Relaxed structures from a DFT study of Ta substituting for Ru at the Σ5 (310)[001] symmetric tilt grain boundary in CsCl-type RuAl

They can include metastable forms and reference structures, such as a clean host or a free molecule. Learned potentials proposed many of the starting structures, and made any amorphous part.

A slab (Al78Ru77Ta), relaxed in r2SCAN with the first 24 atoms held:
156
Lattice="8.9491 0 0 0 9.4332 0 0 0 37.64" pbc="T T F"
Al 0.002 8.624 17.707
Al 2.985 8.624 17.707
Al 5.968 8.624 17.707
Ru 1.493 3.805 18.046
Ru 4.476 3.805 18.046
Ru 7.459 3.805 18.046
Al 0.002 1.776 18.647
Al 2.985 1.776 18.647
Al 5.968 1.776 18.647
Ru 0.002 6.536 18.913
Ru 2.985 6.536 18.913
Ru 5.968 6.536 18.913
Ru 1.493 8.679 19.827
Ru 4.476 8.679 19.827
Ru 7.459 8.679 19.827
Al 0.002 4.094 20.071
Al 2.985 4.094 20.071
Al 5.968 4.094 20.071
Ru 1.493 5.921 20.908
Ru 4.476 5.921 20.908
Ru 7.459 5.921 20.908
Al 0.002 0.979 21.171
Al 2.985 0.979 21.171
Al 5.968 0.979 21.171
Ta 0 2.552 6.541
Ru 3.092 2.737 6.464
Ru 5.866 2.737 6.464
Ru 1.542 0.895 7.458
Ru 4.479 0.921 7.502
Ru 7.415 0.892 7.46
Al 3.012 5.4 7.602
Al 5.942 5.4 7.602
Al 0.003 5.465 7.64
Ru 1.485 3.596 8.334
Ru 7.469 3.596 8.335
Ru 4.478 3.558 8.42
Al 0.004 8.401 8.429
Al 3.022 8.385 8.45
Al 5.931 8.384 8.451
Ru 1.508 6.497 9.245
Ru 7.447 6.498 9.245
Ru 4.477 6.471 9.267
Al 0.003 1.715 9.398
Al 2.978 1.716 9.428
Al 5.977 1.715 9.429
Al 0.002 4.635 10.319
Al 2.977 4.63 10.337
Al 5.977 4.63 10.338
Ru 1.49 9.289 10.314
Ru 4.477 9.289 10.335
Ru 7.465 9.288 10.314
Ru 1.486 2.726 11.209
Ru 4.476 2.728 11.224
Ru 7.467 2.726 11.209
Al 0.003 7.407 11.213
Al 2.982 7.411 11.228
Al 5.972 7.411 11.228
Al 0.002 0.845 12.195
Al 2.979 0.846 12.199
Al 5.975 0.846 12.2
Ru 1.491 5.554 12.194
Ru 4.476 5.555 12.201
Ru 7.463 5.555 12.194
Al 0.002 3.639 13.092
Al 2.981 3.638 13.093
Al 5.972 3.638 13.093
Ru 1.49 8.38 13.122
Ru 4.476 8.382 13.124
Ru 7.463 8.38 13.122
Ru 1.492 1.787 14.086
Ru 4.476 1.786 14.086
Ru 7.46 1.787 14.086
Al 0.002 6.531 14.09
Al 2.983 6.533 14.09
Al 5.969 6.533 14.09
Ru 1.493 4.601 14.954
Ru 4.476 4.6 14.953
Ru 7.459 4.601 14.954
Al 0.002 9.31 14.996
Al 2.983 9.309 14.995
Al 5.97 9.309 14.995
Al 0.002 2.81 15.985
Al 2.985 2.809 15.984
Al 5.968 2.809 15.985
Ru 1.493 7.44 16.046
Ru 4.476 7.44 16.047
Ru 7.459 7.44 16.046
Al 0.001 5.48 16.72
Al 2.985 5.48 16.72
Al 5.967 5.48 16.72
Ru 1.494 0.943 16.873
Ru 4.476 0.942 16.873
Ru 7.459 0.943 16.873
Ru 1.493 2.96 21.758
Ru 4.476 2.96 21.757
Ru 7.46 2.96 21.758
Al 0.001 7.744 21.859
Al 2.985 7.744 21.859
Al 5.967 7.744 21.859
Al 0.002 4.818 22.831
Al 2.985 4.818 22.831
Al 5.968 4.818 22.831
Ru 1.493 0.104 22.896
Ru 4.476 0.104 22.896
Ru 7.459 0.104 22.896
Ru 1.493 6.716 23.721
Ru 4.476 6.716 23.721
Ru 7.459 6.716 23.721
Al 0.002 2.025 23.753
Al 2.985 2.025 23.753
Al 5.968 2.025 23.753
Ru 1.494 3.872 24.693
Ru 4.477 3.872 24.693
Ru 7.46 3.872 24.693
Al 0.002 8.561 24.753
Al 2.985 8.561 24.754
Al 5.968 8.561 24.753
Al 0.003 5.782 25.607
Al 2.986 5.782 25.607
Al 5.969 5.782 25.607
Ru 1.494 1.042 25.653
Ru 4.477 1.042 25.653
Ru 7.46 1.042 25.653
Al 0.003 2.914 26.589
Al 2.986 2.914 26.589
Al 5.969 2.914 26.589
Ru 1.494 7.64 26.612
Ru 4.477 7.64 26.612
Ru 7.46 7.64 26.612
Al 0.004 0.092 27.541
Al 2.987 0.091 27.541
Al 5.97 0.091 27.541
Ru 1.495 4.81 27.464
Ru 4.478 4.81 27.464
Ru 7.461 4.81 27.464
Ru 1.496 2.013 28.548
Ru 4.479 2.013 28.548
Ru 7.462 2.013 28.548
Al 0.003 6.653 28.464
Al 2.986 6.653 28.464
Al 5.969 6.653 28.464
Al 0.003 3.894 29.334
Al 2.986 3.894 29.334
Al 5.969 3.894 29.334
Ru 1.495 8.554 29.496
Ru 4.478 8.554 29.496
Ru 7.461 8.554 29.496
Al 0.003 0.944 30.169
Al 2.986 0.944 30.169
Al 5.969 0.944 30.169
Ru 1.496 5.668 30.341
Ru 4.479 5.668 30.341
Ru 7.462 5.668 30.341
Al 0.003 7.441 31.14
Al 2.986 7.441 31.14
Al 5.969 7.441 31.14
